Relaxed surfaces of GaAuTe2 (P-4m2)

Miller indices refer to the conventional cell with roughly a = 4.3 Å, c = 6.4 Å. A slab's termination, or an adsorbate's site, needn't be the most stable one. Unless it was free, the lattice is the bulk crystal's, which may come from another functional.

A (001) slab (4 Au, 4 Ga and 8 Te atoms), relaxed in r2SCAN+rVV10:
16
Lattice="6.1496 0 0 0 6.1496 0 0 0 26.823" pbc="T T F"
Au 3.075 0 8.35
Te 4.856 1.781 8.673
Te 1.294 4.369 8.673
Ga 0 0 10.247
Ga 3.075 3.075 10.247
Te 1.551 1.524 11.818
Te 4.599 4.626 11.818
Au 3.075 0 13.411
Au 0 3.075 13.411
Te 4.599 1.524 15.005
Te 1.551 4.626 15.005
Ga 0 0 16.576
Ga 3.075 3.075 16.576
Te 1.294 1.781 18.15
Te 4.856 4.369 18.15
Au 3.075 0 18.472
